Relaxed structures: F-43m BAs(110) on Fd-3m Lu2Ti2O7(110)

4 cells of BAs(110) on 1 of Lu2Ti2O7(110), with [1-10] along [1-10]; the film is strained by +3.9% and +3.9% in the plane and −0.9% along its normal. The learned potential PET-MAD placed the film on the substrate, for up to three pairs of terminations. DFT then relaxed up to 6 Å on each side of the interface, with the rest of the substrate held and the rest of the film rigid, and the same atoms of each slab alone.

The strained slab of F-43m BAs(110) alone (56 As and 56 B atoms), relaxed in r2SCAN+rVV10:
112
Lattice="7.0265 0 0 0 9.937 0 0 0 35.84" pbc="T T F"
As 0.003 0.716 6.958
As 3.516 0.716 6.959
As 0.003 5.685 6.959
As 3.516 5.685 6.958
B 1.759 1.704 7.468
B 5.272 1.703 7.47
B 1.759 6.671 7.47
B 5.273 6.672 7.468
As 1.759 3.279 8.702
As 5.272 3.279 8.703
B 0.003 4.457 8.708
B 3.516 4.457 8.707
As 1.759 8.247 8.703
As 5.273 8.247 8.702
B 0.002 9.426 8.708
B 3.516 9.425 8.708
As 0.004 0.736 10.379
As 3.517 0.736 10.379
B 1.76 1.956 10.385
B 5.274 1.956 10.385
As 0.004 5.705 10.379
As 3.517 5.704 10.378
B 1.761 6.924 10.385
B 5.273 6.924 10.385
As 1.76 3.222 12.056
As 5.273 3.222 12.056
B 0.003 4.451 12.056
B 3.516 4.451 12.056
As 1.76 8.191 12.056
As 5.273 8.191 12.056
B 0.003 9.42 12.056
B 3.516 9.42 12.056
As 0.003 0.738 13.731
As 3.517 0.738 13.731
B 1.76 1.967 13.731
B 5.273 1.967 13.731
As 0.003 5.707 13.731
As 3.517 5.707 13.731
B 1.76 6.935 13.731
B 5.273 6.935 13.731
As 1.76 3.222 15.406
As 5.273 3.222 15.406
B 0.003 4.451 15.407
B 3.516 4.451 15.407
As 1.76 8.191 15.406
As 5.273 8.191 15.406
B 0.003 9.42 15.407
B 3.516 9.42 15.407
As 0.003 0.738 17.081
As 3.517 0.738 17.081
B 1.76 1.967 17.082
B 5.273 1.967 17.082
As 0.003 5.707 17.081
As 3.517 5.707 17.081
B 1.76 6.935 17.082
B 5.273 6.935 17.082
As 1.76 3.222 18.756
As 5.273 3.222 18.756
B 0.003 4.451 18.757
B 3.516 4.451 18.757
As 1.76 8.191 18.756
As 5.273 8.191 18.756
B 0.003 9.42 18.757
B 3.516 9.42 18.757
As 0.003 0.738 20.431
As 3.517 0.738 20.431
B 1.76 1.967 20.432
B 5.273 1.967 20.432
As 0.003 5.707 20.431
As 3.517 5.707 20.431
B 1.76 6.935 20.432
B 5.273 6.935 20.432
As 1.76 3.222 22.107
As 5.273 3.222 22.107
B 0.003 4.451 22.107
B 3.516 4.451 22.107
As 1.76 8.191 22.107
As 5.273 8.191 22.107
B 0.003 9.42 22.107
B 3.516 9.42 22.107
As 0.003 0.738 23.782
As 3.517 0.738 23.782
B 1.76 1.967 23.782
B 5.273 1.967 23.782
As 0.003 5.707 23.782
As 3.517 5.707 23.782
B 1.76 6.935 23.782
B 5.273 6.935 23.782
As 1.759 3.21 25.454
As 5.273 3.21 25.454
B 0.001 4.443 25.454
B 3.515 4.443 25.454
As 1.759 8.178 25.454
As 5.273 8.178 25.454
B 0.001 9.411 25.454
B 3.515 9.411 25.454
As 0.005 0.793 27.142
As 3.519 0.793 27.142
B 1.763 1.966 27.139
B 5.276 1.966 27.139
As 0.005 5.762 27.142
As 3.519 5.762 27.142
B 1.763 6.935 27.139
B 5.276 6.935 27.139
B 0.006 4.199 28.387
B 3.519 4.199 28.387
B 0.006 9.168 28.387
B 3.519 9.168 28.387
As 1.763 3.211 28.867
As 5.277 3.211 28.867
As 1.763 8.18 28.867
As 5.277 8.18 28.867
